Relaxed surfaces of BaLa2Ni3Sn6 (Cmcm)

Miller indices refer to the conventional cell with roughly a = 4.6 Å, b = 55.4 Å, c = 4.6 Å. A slab's termination, or an adsorbate's site, needn't be the most stable one. Unless it was free, the lattice is the bulk crystal's, which may come from another functional.

A (191) slab (6 Ba, 12 La, 18 Ni and 36 Sn atoms), relaxed in r2SCAN with the first 24 atoms held:
72
Lattice="6.4953 0 0 -1.6722 31.3507 0 0 0 23.3806" pbc="T T F"
Ni 0.841 9.153 10.806
Ni 2.449 19.542 10.773
Ni 4.057 30.245 10.907
Sn 2.46 13.619 11.323
Sn 0.852 3.352 11.42
La 4.089 10.348 11.435
Ba -0.798 20.781 11.426
Sn 4.068 24.18 11.381
La 2.481 0.052 11.516
Sn 4.078 17.646 11.61
Sn 0.831 17.67 11.622
Sn 2.471 7.34 11.686
Sn 5.718 7.358 11.695
Sn -0.809 28.378 11.758
Sn 2.438 28.403 11.771
La 4.1 4.35 11.946
La 5.708 14.646 11.864
Sn 0.841 11.346 11.961
Sn 2.449 21.869 11.999
Ba 0.82 25.268 11.955
Sn 5.729 1.078 12.057
Ni 2.46 15.803 12.474
Ni 0.852 5.545 12.575
Ni 4.068 26.507 12.607
Ba 2.402 22.273 8.312
Sn 0.875 25.715 8.439
Sn -0.515 14.952 8.515
Ni -0.778 21.042 8.511
Sn 4.359 4.709 8.583
Sn 5.766 8.672 8.734
Sn 2.436 8.765 8.75
Ni 4.169 10.596 8.736
La 0.734 11.733 8.728
Sn 0.814 19.044 8.727
Sn 4.093 19.078 8.731
Ni 2.517 0.369 8.801
La 5.617 1.474 8.828
Sn 3.908 13.034 8.816
Ba 4.048 26.786 8.833
Sn 2.304 2.789 8.91
Sn 2.438 29.81 8.878
Sn -0.851 29.877 8.871
Sn -0.84 23.527 9.013
La 2.503 16.129 9.115
La 0.894 5.835 9.172
Ni -0.815 17.181 9.61
Ni 4.055 6.929 9.687
Ni 0.764 27.97 9.728
Ni 4.134 7.769 13.694
Ni -0.742 18.079 13.652
Ni 0.836 28.868 13.771
La 0.8 8.863 14.208
La 4.014 29.92 14.266
Sn 0.862 22.521 14.367
Sn -0.611 11.908 14.47
Sn 0.872 16.172 14.51
Sn 4.079 16.239 14.503
Ba 2.468 19.262 14.547
Sn 4.281 1.664 14.565
Ni 4.02 4.102 14.645
Sn 5.753 5.933 14.631
Sn 2.423 6.026 14.646
La 2.572 13.224 14.553
Ni 5.672 14.329 14.579
Sn 2.423 26.97 14.65
La 0.96 2.965 14.653
Sn -0.793 27.004 14.653
Sn 3.83 9.988 14.797
Sn -0.854 20.334 14.942
Ni 0.799 25.006 14.87
Sn 0.537 31.096 14.865
Ba 4.115 23.775 15.069

A (191) slab with H added as an adsorbate (6 Ba, 1 H, 12 La, 18 Ni and 36 Sn atoms), relaxed in r2SCAN with the first 39 atoms held:
73
Lattice="6.4953 0 0 -1.6722 31.3507 0 0 0 23.3806" pbc="T T F"
Ba 2.402 22.273 7.062
Sn 0.875 25.715 7.189
Sn 4.359 4.709 7.333
Sn -0.515 14.952 7.265
Ni -0.778 21.042 7.261
Sn 5.766 8.672 7.484
Sn 2.436 8.765 7.5
Ni 4.169 10.596 7.486
La 0.734 11.733 7.478
Sn 0.814 19.044 7.477
Sn 4.093 19.078 7.481
Ni 2.517 0.369 7.551
La 5.617 1.474 7.578
Sn 3.908 13.034 7.566
Ba 4.048 26.786 7.583
Sn 2.438 29.81 7.628
Sn -0.851 29.877 7.621
Sn 2.304 2.789 7.66
Sn -0.84 23.527 7.763
La 0.894 5.835 7.922
La 2.503 16.129 7.865
Ni 4.055 6.929 8.437
Ni -0.815 17.181 8.36
Ni 0.764 27.97 8.478
Ni 2.449 19.542 9.523
Ni 0.841 9.153 9.556
Ni 4.057 30.245 9.657
Sn 2.46 13.619 10.073
Sn 4.068 24.18 10.131
Sn 0.852 3.352 10.17
La 4.089 10.348 10.185
Ba -0.798 20.781 10.176
La 2.481 0.052 10.266
Sn 2.471 7.34 10.436
Sn 5.718 7.358 10.445
Sn 4.078 17.646 10.36
Sn 0.831 17.67 10.372
Sn -0.809 28.378 10.508
Sn 2.438 28.403 10.521
La 5.698 14.588 10.628
Sn 0.796 11.364 10.737
Ba 0.807 25.17 10.696
La 4.079 4.307 10.812
Sn 2.476 21.801 10.799
Sn 5.689 1.08 10.871
Ni 0.838 5.572 11.246
Ni 2.419 15.832 11.185
Ni 4.039 26.509 11.252
Ni 4.136 7.754 12.447
Ni -0.745 18.083 12.379
Ni 0.826 28.837 12.524
La 0.822 8.866 12.962
La 4.001 29.9 13.028
Sn 0.845 22.487 13.144
Sn 4.084 16.27 13.164
Sn -0.553 11.912 13.29
Sn 0.757 16.072 13.274
Sn -0.822 26.959 13.349
Sn 4.273 1.643 13.404
La 0.946 2.938 13.41
Ni 4.024 4.096 13.45
Sn 5.774 5.928 13.37
Sn 2.4 6.012 13.386
La 2.614 13.224 13.37
Ba 2.369 19.201 13.377
Sn 2.422 26.93 13.358
Sn 3.868 9.982 13.553
Ni 0.787 24.978 13.605
Sn 0.527 31.064 13.621
Ni 5.466 14.283 13.706
Sn -0.944 20.328 13.651
Ba 4.098 23.748 13.819
H 4.481 13.761 14.756

A (191) slab with H added as an adsorbate (6 Ba, 1 H, 12 La, 18 Ni and 36 Sn atoms), relaxed in r2SCAN with the first 39 atoms held:
73
Lattice="6.4953 0 0 -1.6722 31.3507 0 0 0 23.3806" pbc="T T F"
Ba 2.402 22.273 7.062
Sn 0.875 25.715 7.189
Sn 4.359 4.709 7.333
Sn -0.515 14.952 7.265
Ni -0.778 21.042 7.261
Sn 5.766 8.672 7.484
Sn 2.436 8.765 7.5
Ni 4.169 10.596 7.486
La 0.734 11.733 7.478
Sn 0.814 19.044 7.477
Sn 4.093 19.078 7.481
Ni 2.517 0.369 7.551
La 5.617 1.474 7.578
Sn 3.908 13.034 7.566
Ba 4.048 26.786 7.583
Sn 2.438 29.81 7.628
Sn -0.851 29.877 7.621
Sn 2.304 2.789 7.66
Sn -0.84 23.527 7.763
La 0.894 5.835 7.922
La 2.503 16.129 7.865
Ni 4.055 6.929 8.437
Ni -0.815 17.181 8.36
Ni 0.764 27.97 8.478
Ni 2.449 19.542 9.523
Ni 0.841 9.153 9.556
Ni 4.057 30.245 9.657
Sn 2.46 13.619 10.073
Sn 4.068 24.18 10.131
Sn 0.852 3.352 10.17
La 4.089 10.348 10.185
Ba -0.798 20.781 10.176
La 2.481 0.052 10.266
Sn 2.471 7.34 10.436
Sn 5.718 7.358 10.445
Sn 4.078 17.646 10.36
Sn 0.831 17.67 10.372
Sn -0.809 28.378 10.508
Sn 2.438 28.403 10.521
La 5.697 14.587 10.699
Sn 2.42 21.85 10.692
Ba 0.804 25.203 10.68
La 4.079 4.308 10.815
Sn 0.793 11.35 10.754
Sn 5.693 1.079 10.875
Ni 2.472 15.841 11.092
Ni 0.836 5.572 11.25
Ni 4.036 26.513 11.252
Ni -0.766 18 12.411
Ni 4.129 7.756 12.453
Ni 0.825 28.843 12.525
La 0.791 8.859 12.967
Sn 0.862 22.519 13.048
La 3.999 29.895 13.03
Sn 0.948 16.151 13.203
Sn 4.02 16.2 13.25
Ba 2.589 19.295 13.236
Sn -0.602 11.911 13.298
La 2.565 13.173 13.312
Sn -0.819 26.966 13.35
Sn 4.272 1.645 13.406
La 0.945 2.94 13.413
Sn 5.765 5.926 13.375
Sn 2.395 6.014 13.386
Ni 5.69 14.35 13.362
Sn 2.419 26.938 13.364
Ni 4.016 4.096 13.45
Sn 3.82 9.983 13.543
Ni 0.795 24.977 13.592
Sn 0.523 31.072 13.615
Ba 4.12 23.761 13.782
Sn -0.554 20.112 13.909
H 4.38 21.039 14.17

A (191) slab with CO added as an adsorbate (6 Ba, 1 C, 12 La, 18 Ni, 1 O and 36 Sn atoms), relaxed in r2SCAN with the first 39 atoms held:
74
Lattice="6.4953 0 0 -1.6722 31.3507 0 0 0 23.3806" pbc="T T F"
Ba 2.402 22.273 7.062
Sn 0.875 25.715 7.189
Sn 4.359 4.709 7.333
Sn -0.515 14.952 7.265
Ni -0.778 21.042 7.261
Sn 5.766 8.672 7.484
Sn 2.436 8.765 7.5
Ni 4.169 10.596 7.486
La 0.734 11.733 7.478
Sn 0.814 19.044 7.477
Sn 4.093 19.078 7.481
Ni 2.517 0.369 7.551
La 5.617 1.474 7.578
Sn 3.908 13.034 7.566
Ba 4.048 26.786 7.583
Sn 2.438 29.81 7.628
Sn -0.851 29.877 7.621
Sn 2.304 2.789 7.66
Sn -0.84 23.527 7.763
La 0.894 5.835 7.922
La 2.503 16.129 7.865
Ni 4.055 6.929 8.437
Ni -0.815 17.181 8.36
Ni 0.764 27.97 8.478
Ni 2.449 19.542 9.523
Ni 0.841 9.153 9.556
Ni 4.057 30.245 9.657
Sn 2.46 13.619 10.073
Sn 4.068 24.18 10.131
Sn 0.852 3.352 10.17
La 4.089 10.348 10.185
Ba -0.798 20.781 10.176
La 2.481 0.052 10.266
Sn 2.471 7.34 10.436
Sn 5.718 7.358 10.445
Sn 4.078 17.646 10.36
Sn 0.831 17.67 10.372
Sn -0.809 28.378 10.508
Sn 2.438 28.403 10.521
La 5.694 14.576 10.69
Ba 0.816 25.185 10.664
La 4.079 4.304 10.813
Sn 0.789 11.351 10.757
Sn 2.465 21.826 10.751
Sn 5.696 1.067 10.883
Ni 2.453 15.844 11.125
Ni 0.834 5.572 11.247
Ni 4.036 26.503 11.247
Ni -0.746 18.083 12.405
Ni 4.124 7.747 12.452
Ni 0.827 28.824 12.532
La 0.79 8.855 12.969
La 3.984 29.878 13.039
Sn 0.836 22.564 13.05
Sn 0.884 16.168 13.227
Sn 4.058 16.235 13.229
Sn -0.605 11.896 13.307
La 2.563 13.203 13.31
Ni 5.665 14.327 13.344
Ba 2.466 19.265 13.318
Sn -0.815 26.941 13.305
Sn 4.261 1.635 13.403
La 0.941 2.929 13.415
Ni 4.017 4.089 13.444
Sn 5.765 5.922 13.375
Sn 2.391 6.004 13.386
Sn 2.392 26.894 13.356
Sn 3.818 9.976 13.546
Sn 0.512 31.055 13.614
Sn -0.853 20.355 13.672
Ba 4.102 23.784 13.96
Ni 0.771 24.973 14.011
C 0.465 24.778 15.697
O 0.195 24.633 16.816

A (191) slab with CO added as an adsorbate (6 Ba, 1 C, 12 La, 18 Ni, 1 O and 36 Sn atoms), relaxed in r2SCAN with the first 39 atoms held:
74
Lattice="6.4953 0 0 -1.6722 31.3507 0 0 0 23.3806" pbc="T T F"
Ba 2.402 22.273 7.062
Sn 0.875 25.715 7.189
Sn 4.359 4.709 7.333
Sn -0.515 14.952 7.265
Ni -0.778 21.042 7.261
Sn 5.766 8.672 7.484
Sn 2.436 8.765 7.5
Ni 4.169 10.596 7.486
La 0.734 11.733 7.478
Sn 0.814 19.044 7.477
Sn 4.093 19.078 7.481
Ni 2.517 0.369 7.551
La 5.617 1.474 7.578
Sn 3.908 13.034 7.566
Ba 4.048 26.786 7.583
Sn 2.438 29.81 7.628
Sn -0.851 29.877 7.621
Sn 2.304 2.789 7.66
Sn -0.84 23.527 7.763
La 0.894 5.835 7.922
La 2.503 16.129 7.865
Ni 4.055 6.929 8.437
Ni -0.815 17.181 8.36
Ni 0.764 27.97 8.478
Ni 2.449 19.542 9.523
Ni 0.841 9.153 9.556
Ni 4.057 30.245 9.657
Sn 2.46 13.619 10.073
Sn 4.068 24.18 10.131
Sn 0.852 3.352 10.17
La 4.089 10.348 10.185
Ba -0.798 20.781 10.176
La 2.481 0.052 10.266
Sn 2.471 7.34 10.436
Sn 5.718 7.358 10.445
Sn 4.078 17.646 10.36
Sn 0.831 17.67 10.372
Sn -0.809 28.378 10.508
Sn 2.438 28.403 10.521
La 5.694 14.576 10.687
Sn 2.464 21.827 10.749
Ba 0.813 25.188 10.667
La 4.079 4.303 10.814
Sn 0.789 11.351 10.757
Sn 5.696 1.069 10.881
Ni 2.453 15.844 11.124
Ni 0.835 5.572 11.247
Ni 4.052 26.501 11.238
Ni -0.747 18.082 12.405
Ni 4.124 7.749 12.453
Ni 0.815 28.818 12.531
La 0.791 8.855 12.969
Sn 0.811 22.564 13.02
La 4.005 29.881 13.034
Sn 0.883 16.169 13.226
Sn 4.057 16.235 13.226
Sn -0.604 11.897 13.307
La 2.563 13.204 13.309
Ni 5.665 14.329 13.341
Ba 2.469 19.265 13.318
Sn 2.424 26.913 13.305
Sn 4.267 1.635 13.404
La 0.945 2.928 13.414
Ni 4.016 4.088 13.445
Sn 5.765 5.921 13.374
Sn 2.392 6.005 13.386
Sn -0.802 26.916 13.351
Sn 3.818 9.978 13.545
Sn 0.523 31.052 13.617
Sn -0.848 20.349 13.684
Ni 0.845 24.974 13.993
Ba 4.1 23.772 14.055
C 1.449 24.622 15.565
O 2.145 24.304 16.451

A (191) slab (6 Ba, 12 La, 18 Ni and 36 Sn atoms), relaxed in r2SCAN with the first 39 atoms held:
72
Lattice="6.4953 0 0 -1.6722 31.3507 0 0 0 23.3806" pbc="T T F"
Ba 2.402 22.273 7.062
Sn 0.875 25.715 7.189
Sn 4.359 4.709 7.333
Sn -0.515 14.952 7.265
Ni -0.778 21.042 7.261
Sn 5.766 8.672 7.484
Sn 2.436 8.765 7.5
Ni 4.169 10.596 7.486
La 0.734 11.733 7.478
Sn 0.814 19.044 7.477
Sn 4.093 19.078 7.481
Ni 2.517 0.369 7.551
La 5.617 1.474 7.578
Sn 3.908 13.034 7.566
Ba 4.048 26.786 7.583
Sn 2.438 29.81 7.628
Sn -0.851 29.877 7.621
Sn 2.304 2.789 7.66
Sn -0.84 23.527 7.763
La 0.894 5.835 7.922
La 2.503 16.129 7.865
Ni 4.055 6.929 8.437
Ni -0.815 17.181 8.36
Ni 0.764 27.97 8.478
Ni 2.449 19.542 9.523
Ni 0.841 9.153 9.556
Ni 4.057 30.245 9.657
Sn 2.46 13.619 10.073
Sn 4.068 24.18 10.131
Sn 0.852 3.352 10.17
La 4.089 10.348 10.185
Ba -0.798 20.781 10.176
La 2.481 0.052 10.266
Sn 2.471 7.34 10.436
Sn 5.718 7.358 10.445
Sn 4.078 17.646 10.36
Sn 0.831 17.67 10.372
Sn -0.809 28.378 10.508
Sn 2.438 28.403 10.521
La 5.693 14.573 10.684
Ba 0.807 25.171 10.697
La 4.077 4.304 10.811
Sn 0.787 11.351 10.756
Sn 2.474 21.811 10.773
Sn 5.688 1.081 10.87
Ni 2.452 15.845 11.119
Ni 0.835 5.573 11.248
Ni 4.042 26.511 11.253
Ni -0.747 18.045 12.407
Ni 4.127 7.746 12.453
Ni 0.829 28.839 12.525
La 0.79 8.854 12.965
La 4.003 29.898 13.028
Sn 0.856 22.487 13.131
Sn 0.891 16.139 13.227
Sn 4.047 16.217 13.23
Sn -0.598 11.889 13.312
La 2.569 13.186 13.311
Ni 5.658 14.317 13.349
Ba 2.453 19.237 13.319
Sn 4.283 1.637 13.413
La 0.951 2.932 13.413
Ni 4.01 4.088 13.444
Sn 5.764 5.914 13.373
Sn 2.392 6.007 13.385
Sn 2.422 26.927 13.359
Sn -0.823 26.962 13.353
Sn 3.818 9.972 13.545
Ni 0.783 24.974 13.587
Sn 0.528 31.065 13.619
Sn -0.873 20.306 13.684
Ba 4.104 23.748 13.815
